Relaxed surfaces of TiNi6O8 (Cmcm)

Miller indices refer to the conventional cell with roughly a = 5.9 Å, b = 11.7 Å, c = 8.4 Å. A slab's termination, or an adsorbate's site, needn't be the most stable one. Unless it was free, the lattice is the bulk crystal's, which may come from another functional.

A (001) slab (48 Ni, 64 O and 8 Ti atoms), relaxed in r2SCAN with the first 60 atoms held:
120
Lattice="5.87 0 0 0 11.7012 0 0 0 29.4586" pbc="T T F"
O 1.527 0.089 11.528
O 4.369 0.089 11.533
Ti 0.013 1.302 11.53
Ni 2.948 1.578 11.53
O 1.34 2.827 11.53
O 4.556 2.827 11.531
Ni 0.013 4.388 11.53
O 1.434 5.94 11.533
O 4.462 5.94 11.528
Ti 2.948 7.152 11.53
Ni 0.013 7.428 11.53
O 1.621 8.678 11.531
O 4.275 8.678 11.53
Ni 2.948 10.238 11.53
O 0.017 1.445 13.486
O 2.952 7.296 13.486
Ni 1.483 -0.001 13.618
Ni 4.422 0.001 13.621
O 2.951 1.465 13.627
Ni 1.485 2.925 13.619
Ni 4.42 2.925 13.619
O 0.018 4.385 13.612
Ni 4.418 5.85 13.618
Ni 1.487 5.851 13.621
O 0.016 7.316 13.627
Ni 1.485 8.776 13.619
Ni 4.42 8.776 13.619
O 2.953 10.236 13.612
O 2.953 4.405 13.753
O 0.018 10.256 13.753
Ni 2.957 1.463 15.708
O 1.63 3.024 15.709
O 4.284 3.024 15.707
Ni 0.022 4.273 15.708
Ti 2.957 4.549 15.708
O 1.443 5.761 15.711
O 4.47 5.761 15.706
Ni 0.022 7.314 15.708
O 1.349 8.874 15.707
O 4.565 8.874 15.709
Ni 2.957 10.124 15.708
Ti 0.022 10.399 15.708
O 1.535 11.612 15.706
O 4.378 11.612 15.711
O 2.96 4.405 17.664
O 0.025 10.256 17.664
Ni 1.492 0.001 17.796
Ni 4.43 -0.001 17.799
O 2.962 1.465 17.79
Ni 1.493 2.925 17.797
Ni 4.428 2.925 17.797
O 0.025 4.385 17.805
Ni 1.495 5.85 17.799
Ni 4.427 5.851 17.796
O 0.027 7.316 17.79
Ni 1.493 8.776 17.797
Ni 4.428 8.776 17.797
O 2.96 10.236 17.805
O 0.027 1.445 17.931
O 2.962 7.296 17.931
Ni 2.932 1.439 7.362
O 1.659 3.038 7.376
O 4.213 3.036 7.374
Ni 5.869 4.212 7.378
O 1.407 5.695 7.371
O 4.465 5.697 7.366
Ni 5.867 7.29 7.362
O 1.278 8.887 7.374
O 4.594 8.888 7.376
Ni 2.934 10.063 7.378
O 1.53 11.548 7.366
O 4.342 11.546 7.371
Ti 2.937 4.538 7.524
Ti 0.002 10.388 7.524
Ni 1.489 0.009 9.429
Ni 4.398 0.007 9.434
O 2.946 1.468 9.432
Ni 1.474 2.921 9.44
Ni 4.413 2.92 9.438
O 2.943 4.433 9.395
Ni 1.463 5.858 9.434
Ni 4.424 5.859 9.429
O 0.011 7.319 9.432
Ni 1.478 8.771 9.438
Ni 4.409 8.771 9.44
O 0.008 10.284 9.395
O 0.009 4.375 9.461
O 2.944 10.226 9.461
O 0.01 1.445 9.574
O 2.945 7.295 9.574
O 1.529 0.088 19.875
O 4.399 0.088 19.881
Ti 0.029 1.317 19.916
Ni 2.965 1.562 19.889
O 1.362 2.833 19.87
O 4.568 2.832 19.874
Ni 0.029 4.393 19.878
O 1.464 5.939 19.881
O 4.464 5.939 19.875
Ti 2.964 7.168 19.916
Ni 0.03 7.413 19.889
O 1.633 8.682 19.874
O 4.297 8.684 19.87
Ni 2.964 10.244 19.878
O 0.039 1.462 21.876
O 2.974 1.476 21.933
Ni 1.582 3.001 21.892
Ni 4.373 3.005 21.898
O 0.04 4.397 21.922
Ni 1.52 5.809 21.934
Ni 4.432 5.81 21.928
O 0.039 7.327 21.933
O 2.974 7.313 21.876
Ni 1.438 8.855 21.898
Ni 4.517 8.852 21.892
O 2.975 10.247 21.922
Ni 1.497 11.66 21.928
Ni 4.455 11.66 21.934
O 2.975 4.42 22.214
O 0.04 10.271 22.214

A (110) slab (48 Ni, 64 O and 8 Ti atoms), relaxed in r2SCAN:
120
Lattice="8.3557 0 0 -0.0121 13.0911 0 0 0 25.3566" pbc="T T F"
O 6.102 9.936 7.383
O 2.308 9.522 7.471
Ni 4.313 9.512 7.544
Ni 7.767 9.34 7.578
O 0.304 1.223 7.964
O 3.878 1.221 7.96
O 0.207 7.732 8.118
O 4.042 7.685 8.188
Ti 2.091 1.017 8.323
Ti 2.127 7.892 8.282
Ni 4.326 12.508 8.696
Ni 8.194 12.494 8.69
O 2.097 5.915 8.786
Ni 4.303 5.861 8.815
Ni 8.265 5.878 8.806
O 2.071 12.352 8.803
O 6.284 5.746 8.868
O 6.257 12.396 8.858
Ni 2.073 10.441 9.339
O 8.338 10.433 9.278
Ni 6.227 10.488 9.32
Ni 6.281 3.91 9.402
O 4.149 10.473 9.378
O 0.049 3.983 9.471
Ni 2.098 4.02 9.504
O 4.15 3.974 9.479
O 2.095 1.992 9.917
Ni 4.212 2.006 9.912
Ni 8.341 2.004 9.909
O 2.089 8.508 10.042
O 6.278 2.033 10.136
Ni 4.218 8.493 10.114
Ni 8.329 8.496 10.106
O 6.268 8.55 10.245
O 4.165 0.003 10.669
Ni 6.278 0.018 10.691
Ni 6.282 6.535 10.741
O 0.013 13.084 10.662
Ni 2.093 0.05 10.759
O 0.024 6.566 10.764
Ni 2.101 6.601 10.785
O 4.182 6.556 10.78
O 6.288 4.528 11.344
Ni -0.002 11.113 11.322
Ni 4.167 11.123 11.346
O 6.268 11.075 11.314
O 2.079 11.202 11.334
Ni 0.02 4.571 11.403
Ni 4.195 4.572 11.411
O 2.11 4.673 11.407
O 4.336 2.598 11.982
O 8.229 2.598 11.971
Ti 6.282 2.727 12.033
O 8.217 9.183 12.048
O 4.315 9.183 12.066
Ti 6.261 9.328 12.094
Ni 0.022 0.644 12.624
Ni 4.191 0.643 12.633
O 6.283 0.797 12.576
O 6.273 7.363 12.636
O 2.109 0.465 12.72
Ni 0.004 7.184 12.722
Ni 4.19 7.186 12.734
O 2.099 7.032 12.781
Ti 2.104 5.1 13.323
Ti 2.091 11.591 13.265
O 0.141 11.738 13.292
O 4.043 11.735 13.311
O 0.156 5.231 13.374
O 4.05 5.23 13.384
O 6.281 3.155 13.948
Ni 0.016 3.26 13.944
O 2.105 3.299 14.011
Ni 4.197 3.253 13.953
O 6.256 9.717 14.023
Ni -0.009 9.8 14.007
O 2.092 9.844 14.045
Ni 4.176 9.804 14.041
Ni 6.292 1.227 14.572
O 0.014 1.274 14.574
Ni 2.112 1.293 14.615
O 4.212 1.26 14.596
Ni 6.275 7.777 14.597
Ni 2.093 7.81 14.666
O 4.202 7.837 14.703
O 8.341 7.823 14.68
O 2.099 12.37 15.111
O 2.103 5.795 15.219
Ni 0.05 12.43 15.238
Ni 4.159 12.421 15.256
O 6.272 12.411 15.317
Ni 0.037 5.824 15.441
O 6.276 5.836 15.439
Ni 4.166 5.822 15.45
O 4.248 3.845 15.885
Ni 6.301 3.809 15.851
O 8.348 3.856 15.876
Ni 2.121 3.918 15.953
Ni 2.048 10.426 16.045
O 8.336 10.448 15.972
Ni 6.265 10.476 16.016
O 4.177 10.488 16.092
Ni 0.152 1.969 16.534
O 2.135 2.083 16.489
O 2.081 8.516 16.501
O 6.311 1.915 16.569
Ni 4.115 1.954 16.556
Ni 0.146 8.402 16.649
O 6.287 8.566 16.554
Ni 4.015 8.434 16.678
Ti 6.27 6.81 17.033
Ti 6.327 13.027 17.076
O 8.253 0.141 17.163
O 4.422 0.111 17.255
O 4.482 6.615 17.394
O 8.056 6.594 17.395
Ni 0.164 11.403 17.803
Ni 3.625 11.595 17.796
O 6.51 11.398 17.885
O 1.957 10.989 17.965

A (010) slab (24 Ni, 32 O and 4 Ti atoms), relaxed in r2SCAN with the first 23 atoms held:
60
Lattice="5.87 0 0 0.0173 8.3557 0 0 0 26.3836" pbc="T T F"
O 1.331 2.088 11.622
O 4.547 2.09 11.622
Ni 1.468 0 11.721
Ni 4.403 0 11.721
Ni 1.476 4.178 11.721
Ni 4.411 4.178 11.721
O 1.621 6.268 11.819
O 4.275 6.266 11.819
Ni 0.013 6.267 13.068
O 5.869 0.007 13.181
Ni 0.004 2.089 13.183
O 0.01 4.17 13.181
O 2.944 4.311 13.201
O 2.952 8.222 13.201
Ti 2.948 6.267 13.344
Ni 1.469 0.002 14.645
Ni 1.478 4.18 14.647
Ni 4.409 4.176 14.645
O 1.434 6.269 14.557
O 4.462 6.264 14.557
Ni 4.418 8.354 14.647
O 1.426 2.092 14.735
O 4.453 2.086 14.735
O 5.877 4.475 7.418
O 0.019 8.059 7.418
Ti 0.013 6.267 7.897
Ni 1.413 0.018 8.795
Ni 4.459 0.021 8.793
Ni 1.419 4.157 8.793
Ni 4.466 4.159 8.795
O 1.554 6.261 8.848
O 4.342 6.272 8.848
O 1.468 2.088 8.902
O 4.41 2.09 8.902
Ti 0.004 2.089 10.078
O 2.935 0.017 10.179
O 2.943 4.161 10.179
O 0.001 0.111 10.261
Ni 2.939 2.089 10.313
O 5.878 4.067 10.261
Ni 2.948 6.267 10.267
Ti 2.939 2.089 15.939
O 2.937 0.13 16.045
O 2.942 4.048 16.045
Ni 0.004 2.089 16.23
O 5.878 4.191 16.155
Ni 0.013 6.267 16.227
O 0.018 8.342 16.155
O 1.589 2.086 17.461
O 4.29 2.092 17.461
Ni 1.546 4.288 17.523
Ni 4.328 4.29 17.527
Ni 1.568 8.243 17.527
Ni 4.35 8.245 17.523
O 1.395 6.267 17.693
O 4.501 6.266 17.693
Ni 2.948 6.267 18.808
O 2.938 0.027 18.889
Ni 2.939 2.089 18.884
O 2.94 4.15 18.889

A (100) slab (48 Ni, 64 O and 8 Ti atoms), relaxed in r2SCAN:
120
Lattice="8.3557 0 0 0 11.7012 0 0 0 26.7209" pbc="T T F"
O 6.121 3.064 7.344
O 2.318 2.736 7.596
O 2.078 5.94 7.57
Ni 4.152 5.924 7.605
Ni 8.319 5.899 7.601
O 6.248 5.975 7.599
Ni 4.319 2.761 7.658
Ni 7.805 2.639 7.757
O 8.349 4.312 8.843
Ni 6.237 4.388 8.848
Ni 2.084 4.401 8.852
O 4.166 4.394 8.925
Ni 2.083 7.334 8.944
O 8.055 10.248 8.889
O 4.508 10.25 8.901
O 0.219 1.473 9.002
Ni 6.26 7.247 9.046
O 8.348 7.239 9.024
O 4.183 7.259 9.031
O 4.065 1.458 9.084
Ti 2.145 1.646 9.053
Ti 6.283 10.336 9.322
Ni 0.044 8.783 10.316
Ni 4.157 8.791 10.324
Ni 0.057 11.684 10.321
O 2.113 0.106 10.417
O 2.103 2.95 10.38
Ni 0.021 5.826 10.446
O 6.283 5.762 10.406
O 2.09 5.91 10.387
O 6.281 8.787 10.37
Ni 4.178 11.676 10.352
Ni 4.224 2.946 10.47
Ni 8.35 2.944 10.457
Ni 4.165 5.841 10.455
O 2.099 8.662 10.486
O 6.285 3.042 10.552
O 6.293 11.687 10.569
Ni 2.109 10.243 11.83
O 0.031 1.482 11.899
O 4.195 1.479 11.919
Ni 6.29 1.492 11.928
Ni 2.111 1.55 11.903
O 4.329 4.405 11.921
O 8.237 4.402 11.907
Ti 6.279 4.544 11.884
Ti 2.103 7.156 11.891
O 0.16 7.297 11.879
O 4.043 7.301 11.889
Ni 6.284 10.143 11.946
O 0.025 10.239 11.852
O 4.191 10.23 11.87
O 6.29 3.032 13.229
O 2.103 8.679 13.188
Ni 0.036 0.003 13.337
O 2.117 0.079 13.31
Ni 0.03 8.777 13.322
Ni 4.184 8.777 13.334
O 6.293 11.625 13.33
Ni 4.195 0.002 13.35
Ni 0.037 2.926 13.387
Ni 4.191 2.926 13.399
O 6.283 5.774 13.391
Ni 0.026 5.852 13.371
O 2.104 5.929 13.411
Ni 4.185 5.854 13.384
O 2.118 2.828 13.533
O 6.287 8.883 13.492
Ti 2.118 1.305 14.829
O 0.178 1.45 14.832
O 4.061 1.447 14.842
Ni 6.293 4.292 14.775
O 0.026 7.33 14.802
O 4.191 7.333 14.822
Ni 6.287 7.343 14.793
Ni 2.11 7.401 14.818
O 4.34 10.252 14.814
O 8.248 10.256 14.8
Ti 6.297 10.395 14.837
O 0.03 4.38 14.852
Ni 2.112 4.392 14.891
O 4.196 4.389 14.869
O 2.122 2.812 16.235
O 6.284 5.836 16.152
O 6.292 8.893 16.169
O 2.131 0.06 16.334
O 2.108 5.956 16.304
O 2.118 8.8 16.341
Ni 4.227 8.794 16.264
Ni 8.353 8.797 16.251
O 6.294 11.612 16.315
Ni 0.056 11.692 16.266
Ni 4.2 11.677 16.275
Ni 0.064 2.94 16.397
Ni 4.177 2.933 16.405
O 6.296 2.936 16.351
Ni 0.043 5.825 16.369
Ni 4.164 5.833 16.4
Ti 6.294 4.485 17.399
O 0.156 7.309 17.637
O 0.038 1.408 17.69
O 4.229 1.388 17.697
Ni 6.316 1.397 17.675
O 4.002 7.324 17.719
Ti 2.076 7.497 17.668
Ni 2.138 1.483 17.777
O 4.522 4.397 17.832
O 8.068 4.4 17.82
O 0.055 10.244 17.796
O 4.228 10.162 17.878
Ni 6.34 10.239 17.873
Ni 2.137 10.251 17.869
Ni 4.772 8.49 18.964
Ni 4.258 0.048 19.12
Ni 0.069 0.073 19.116
O 6.329 0.124 19.122
O 1.903 8.587 19.125
Ni 8.258 8.611 19.063
O 2.143 0.089 19.151
O 6.456 8.914 19.378
